Relaxed surfaces of Sb3TeSe3 (I-43m)

Miller indices refer to the conventional cell with roughly a = 11.9 Å. A slab's termination, or an adsorbate's site, needn't be the most stable one. Unless it was free, the lattice is the bulk crystal's, which may come from another functional.

A (211) slab (36 Sb, 36 Se and 12 Te atoms), relaxed in r2SCAN+rVV10 with the first 34 atoms held:
84
Lattice="10.2013 0 0 0 16.6587 0 0 0 28.7068" pbc="T T F"
Se 6.011 1.989 11.67
Se 6.011 14.67 11.67
Se 5.617 6.341 11.949
Se 5.617 10.318 11.949
Sb 0.932 2.003 12.118
Sb 0.932 14.656 12.118
Te 9.428 8.329 12.987
Sb 4.104 8.329 13.136
Se 9.017 0 13.314
Se 9.564 3.923 13.345
Sb 4.234 4.025 13.286
Sb 4.234 12.634 13.286
Se 9.564 12.735 13.345
Sb 7.732 6.307 14.281
Sb 7.732 10.352 14.281
Sb 7.504 2.022 14.442
Sb 7.504 14.636 14.442
Te 2.627 1.893 14.517
Se 2.611 5.912 14.493
Se 2.611 10.747 14.493
Te 2.627 14.765 14.517
Se 6.164 8.329 15.331
Sb 0.834 8.329 15.448
Te 5.719 0 15.61
Sb 0.932 4.025 15.621
Sb 0.932 12.634 15.621
Se 6.011 4.406 15.857
Se 6.011 12.253 15.857
Se 9.411 6.341 16.479
Se 9.411 10.318 16.479
Se 9.017 1.989 16.758
Se 9.017 14.67 16.758
Sb 4.332 6.327 16.927
Sb 4.332 10.332 16.927
Sb 8.398 10.828 7.348
Se 2.422 14.721 7.339
Sb 8.142 5.713 7.425
Te 5.857 16.54 8.093
Sb 1.522 0.291 8.39
Sb 0.313 4.29 8.372
Se 6.362 12.206 8.406
Sb 0.475 12.291 8.435
Se 5.603 8.292 8.486
Se 6.241 4.353 8.556
Sb 3.976 1.821 9.085
Sb 4.198 14.318 9.243
Sb 4.204 6.403 9.624
Sb 4.27 10.226 9.601
Se 9.356 14.241 9.633
Se 9.312 2.377 9.679
Te 9.497 6.498 9.729
Te 9.416 10.153 9.85
Sb 7.478 16.652 10.53
Se 2.756 16.634 10.678
Te 2.355 8.356 10.782
Sb 7.568 12.518 10.824
Sb 7.515 4.098 10.958
Se 2.557 3.881 11.109
Se 2.548 12.751 11.104
Se 2.385 8.351 17.938
Te 2.762 16.54 17.898
Se 2.968 4.222 17.982
Se 2.933 12.376 18.055
Sb 7.438 16.418 18.054
Sb 7.719 4.103 18.257
Sb 7.622 12.439 18.328
Sb 0.863 1.814 19.164
Sb 0.625 6.26 19.218
Sb 0.724 14.48 19.313
Te 6.018 6.428 19.355
Te 6.025 10.193 19.368
Sb 0.774 10.282 19.425
Se 6.223 14.393 19.378
Se 6.154 2.38 19.563
Sb 4.4 4.212 20.19
Se 9.476 16.556 20.18
Se 9.496 4.164 20.303
Sb 4.057 12.094 20.448
Se 9.411 12.472 20.451
Sb 3.839 16.479 20.459
Te 9.37 8.239 20.561
Se 2.404 1.867 21.292
Se 2.427 10.35 21.422
Se 2.315 14.521 21.395

A (310) slab (36 Sb, 36 Se and 12 Te atoms), relaxed in r2SCAN+rVV10 with the first 35 atoms held:
84
Lattice="11.7795 0 0 -5.8897 18.625 0 0 0 27.5106" pbc="T T F"
Se 1.368 5.887 11.815
Se -4.18 14.708 11.791
Sb -1.416 14.784 11.867
Te 7.229 5.418 12.05
Sb -1.614 5.516 12.001
Sb 4.474 14.909 12.117
Se 1.709 14.924 12.223
Se 4.18 8.555 12.705
Sb 1.416 8.479 12.78
Se -1.709 8.124 12.921
Sb 7.306 8.229 12.905
Sb 1.416 17.845 12.888
Se 4.18 17.951 12.872
Sb -4.474 17.596 13.013
Se -1.709 17.52 13.088
Se 7.599 11.151 13.57
Te 7.229 2.032 13.743
Sb -1.416 11.166 13.676
Sb 10.166 1.934 13.792
Sb 4.474 11.291 13.926
Se 1.368 1.563 13.978
Se 1.709 11.367 14.002
Se -1.368 13.819 14.459
Te 4.551 4.572 14.59
Sb 1.614 4.621 14.688
Sb 1.614 14.004 14.83
Te 4.551 14.053 14.928
Se -1.368 4.806 15.059
Se 1.709 7.258 15.516
Se 1.368 17.062 15.54
Sb 4.474 7.334 15.592
Sb -1.614 16.691 15.726
Sb -1.416 7.459 15.842
Te -4.551 16.593 15.775
Se 7.599 7.474 15.948
Te 10.619 0.676 7.266
Sb 7.827 0.744 7.466
Se 4.441 1.013 7.654
Se 7.749 3.252 8.153
Sb 10.383 3.403 8.178
Sb 4.348 3.471 8.489
Se 1.737 3.763 8.533
Se 4.176 6.808 9.089
Sb 1.56 6.672 9.211
Se -1.702 6.283 9.399
Sb 7.445 6.476 9.417
Se 1.782 18.01 9.776
Te 1.33 9.489 10.038
Sb 4.275 0.053 10.116
Sb 4.297 9.282 10.071
Se 7.228 8.972 10.195
Sb 4.339 17.612 10.224
Se 1.627 0.161 10.337
Se 10.498 2.678 10.747
Te -1.296 12.055 10.861
Sb 7.504 12.158 11.073
Te 4.686 2.642 11.19
Sb 1.384 2.744 11.155
Se 4.573 12.207 11.399
Se 10.081 1.057 16.339
Sb 7.438 1.012 16.38
Sb 7.156 10.196 16.535
Se -1.774 10.515 16.529
Sb 1.575 0.763 16.648
Sb 1.237 10.119 16.574
Se 4.201 0.552 16.77
Se 4.107 9.962 16.842
Se 1.746 3.664 17.249
Sb 4.417 3.762 17.285
Sb 10.261 3.914 17.612
Sb -1.691 13.051 17.571
Te 7.051 13.148 17.594
Se 1.227 12.722 17.689
Se 7.615 3.847 17.807
Se 4.616 6.291 18.179
Sb 7.404 6.408 18.578
Te -1.324 6.588 18.646
Se 7.153 9.48 19.202
Sb 4.219 9.288 19.416
Te 1.156 9.176 19.5
Sb 7.431 11.994 20.081
Se -1.754 12.299 20.067
Sb 1.522 11.854 20.164
Se 4.138 11.716 20.342
